Relaxed surfaces of MgCuCdInSe4 (I-4)

Miller indices refer to the conventional cell with roughly a = 5.9 Å, c = 11.8 Å. A slab's termination, or an adsorbate's site, needn't be the most stable one. Unless it was free, the lattice is the bulk crystal's, which may come from another functional.

A (102) slab (5 Cd, 5 Cu, 5 In, 5 Mg and 20 Se atoms), relaxed in r2SCAN+rVV10 with the first 8 atoms held:
40
Lattice="5.909 0 0 0 16.6745 0 0 0 22.9628" pbc="T T F"
Se 1.435 4.12 11.359
Mg 2.955 2.055 11.496
In 2.955 6.224 11.496
Se 1.56 8.416 11.545
Cu 2.955 10.392 11.496
Se 1.52 12.34 11.476
Cd 2.955 14.561 11.496
Se 1.394 0.019 11.604
Se 1.185 4.202 7.029
Se 1.45 8.312 7.161
Se 1.446 12.579 7.208
Se 1.388 16.546 7.226
Cd 2.495 2.153 7.812
Mg 2.559 6.096 7.785
In 2.581 10.455 7.936
Cu 2.43 14.572 7.927
Cu 0.277 4.099 9.218
Mg 0.057 12.595 9.348
Se 4.365 14.56 9.288
In 5.883 0.001 9.352
Se 4.506 6.002 9.399
Cd 5.9 8.223 9.4
Se 4.539 2.228 9.471
Se 4.489 10.467 9.606
Se 4.458 10.302 13.408
Se 4.502 1.858 13.554
Cd 5.903 4.162 13.645
In 5.883 12.448 13.595
Se 4.578 14.706 13.608
Se 4.305 6.252 13.695
Mg 0.077 8.205 13.707
Cu 0.23 16.656 13.731
In 2.495 2.028 15.149
Cu 2.384 6.191 15.108
Mg 2.582 14.609 15.149
Cd 2.552 10.194 15.173
Se 1.383 12.482 15.768
Se 1.425 4.197 15.863
Se 1.318 8.11 15.885
Se 1.278 16.609 15.89

A (110) slab (6 Cd, 6 Cu, 6 In, 6 Mg and 24 Se atoms), relaxed in r2SCAN+rVV10:
48
Lattice="8.3567 0 0 0 11.7631 0 0 0 26.915" pbc="T T F"
Se 0.496 4.944 6.863
Se 4.395 10.994 6.861
Cd 5.195 8.943 7.862
In 0.232 2.947 8.199
Se 6.441 1.614 9.076
Cu 0.434 5.572 9.127
Se 6.337 7.078 9.149
Se 2.032 7.427 9.086
Cu 4.005 11.218 9.084
Se 2.097 1.331 9.185
Mg 4.069 6.082 9.582
Mg -0.001 0.137 9.861
In 6.355 2.98 11.304
Se 0.041 4.614 11.295
Cd 6.139 8.594 11.291
In 2.119 8.736 11.263
Se 4.147 10.411 11.278
Cd 2.049 2.828 11.371
Se 4.185 4.397 11.456
Se 8.298 10.137 11.594
Se 6.392 1.341 13.345
Mg 4.156 0.078 13.419
Cu 4.2 5.78 13.446
Se 2.248 7.206 13.39
Se 1.931 1.325 13.525
Mg 0.022 5.959 13.496
Cu 8.335 11.662 13.469
Se 6.143 7.223 13.57
Se 4.237 4.255 15.321
Cd 2.129 8.71 15.544
Se 8.35 10.279 15.459
Cd 6.396 2.713 15.624
Se 0.031 4.529 15.637
In 6.18 8.861 15.611
Se 4.137 10.495 15.62
In 2.06 2.854 15.652
Mg 4.179 6.019 17.054
Mg 0.11 0.201 17.333
Se 2.081 7.213 17.73
Se 6.198 1.197 17.766
Se 2.146 1.545 17.829
Cu 0.174 5.336 17.831
Se 6.094 7.496 17.839
Cu 3.744 11.454 17.788
In 3.946 8.828 18.716
Cd 7.34 3.061 19.053
Se 8.14 5.113 20.054
Se 3.682 10.826 20.052

A (101) slab (3 Cd, 3 Cu, 3 In, 3 Mg and 12 Se atoms), relaxed in r2SCAN+rVV10 with the first 10 atoms held:
24
Lattice="5.909 0 0 -2.9545 6.5819 0 0 0 29.5487" pbc="T T F"
Cu 0 5.256 11.798
Se -1.394 3.397 12.47
In 0 1.302 13.118
Se 1.435 5.845 13.654
Mg 2.955 3.929 14.438
Se 1.394 2.033 15.186
Cd 0 6.557 15.758
Se -1.435 4.444 16.443
Cu 0 2.603 17.078
Se 4.515 0.744 17.751
Se -1.312 6.21 7.188
Se 4.366 2.008 8.269
In -0.397 4.267 8.369
Mg 0.018 0.123 9.019
Se 1.538 4.736 10.01
Cd 2.974 2.535 10.41
Se 1.495 0.501 11.185
In 2.937 5.238 18.335
Se 1.509 3.122 18.939
Mg 3.043 1.206 19.818
Se -1.441 5.796 20.406
Cd -0.316 3.389 20.726
Cu -0.156 0.396 21.369
Se 4.147 1.785 22.061

A (103) slab (4 Cd, 4 Cu, 4 In, 4 Mg and 16 Se atoms), relaxed in r2SCAN+rVV10 with the first 12 atoms held:
32
Lattice="5.909 0 0 -2.9545 10.6375 0 0 0 27.1094" pbc="T T F"
Cd 0 2.416 11.274
Se 4.349 4.486 11.798
Mg 0 6.504 12.091
Se -1.52 8.556 12.361
In 0 10.592 12.908
Se 1.56 2.095 13.385
Cu 2.955 4.042 13.724
Se 1.52 5.956 14.086
Cd 2.955 8.13 14.541
Se 1.394 10.2 15.065
Mg 0 1.58 15.358
Se 4.39 3.632 15.628
Se 4.249 5.236 7.371
Se -1.844 9.407 8.082
Cu -0.098 3.867 8.18
Cd -0.461 7.303 8.473
Se 1.583 2.728 9.137
Mg 2.573 0.358 9.218
In 2.998 4.894 9.617
Se 1.57 7.033 10.102
Cu 3.224 8.964 10.271
Se 4.521 0.177 10.8
In 0.024 5.611 16.223
Se -1.306 7.852 16.588
Cu 0.149 9.779 17.149
Se 1.537 1.033 17.324
Cd 2.953 3.271 17.952
Mg 2.656 7.481 18.157
Se 1.368 5.34 18.38
In 5.425 0.897 18.955
Se 1.305 9.304 19.186
Se 4.51 2.934 19.982

A (110) slab (6 Cd, 6 Cu, 6 In, 6 Mg and 24 Se atoms), relaxed in r2SCAN+rVV10:
48
Lattice="8.3567 0 0 0 11.7631 0 0 0 26.9725" pbc="T T F"
Se 2.116 7.311 6.952
Se 6.174 7.323 7.165
Cu 4.102 6.471 7.739
Mg 0.026 6.377 7.808
Cd 2.183 8.943 8.982
Se 4.126 4.482 9.099
In 6.208 8.981 9.149
Se 8.344 10.448 9.13
Se 8.273 4.247 9.252
Se 4.207 10.565 9.288
Cd 6.081 3.008 9.956
In 2.104 3.167 9.996
Cu 0.035 5.744 11.215
Se 1.999 7.195 11.207
Se 6.421 7.221 11.198
Mg 4.23 5.941 11.321
Mg 0.023 11.557 11.368
Se 2.227 1.167 11.539
Cu 4.18 11.396 11.488
Se 6.166 1.109 11.637
Se 8.33 4.435 13.323
In 2.019 8.662 13.325
Cd 6.291 8.712 13.317
Se 4.247 4.355 13.401
In 6.337 2.781 13.647
Se 4.109 10.236 13.571
Se 0.027 10.317 13.65
Cd 2.065 2.83 13.655
Se 2.191 6.991 15.336
Se 6.13 7.048 15.433
Cu 4.176 5.514 15.485
Mg 8.334 5.675 15.604
Mg 4.126 0.059 15.651
Se 1.936 1.339 15.774
Se 6.357 1.313 15.765
Cu 8.322 11.626 15.757
Cd 2.275 8.89 17.017
In 6.252 9.049 16.977
Se 4.149 4.684 17.684
Se 0.084 10.128 17.72
In 2.149 3.099 17.824
Se 0.013 4.566 17.843
Se 4.231 10.364 17.874
Cd 6.174 3.061 17.991
Mg 8.33 0.496 19.165
Cu 4.254 0.589 19.234
Se 2.183 1.442 19.807
Se 6.24 1.429 20.02
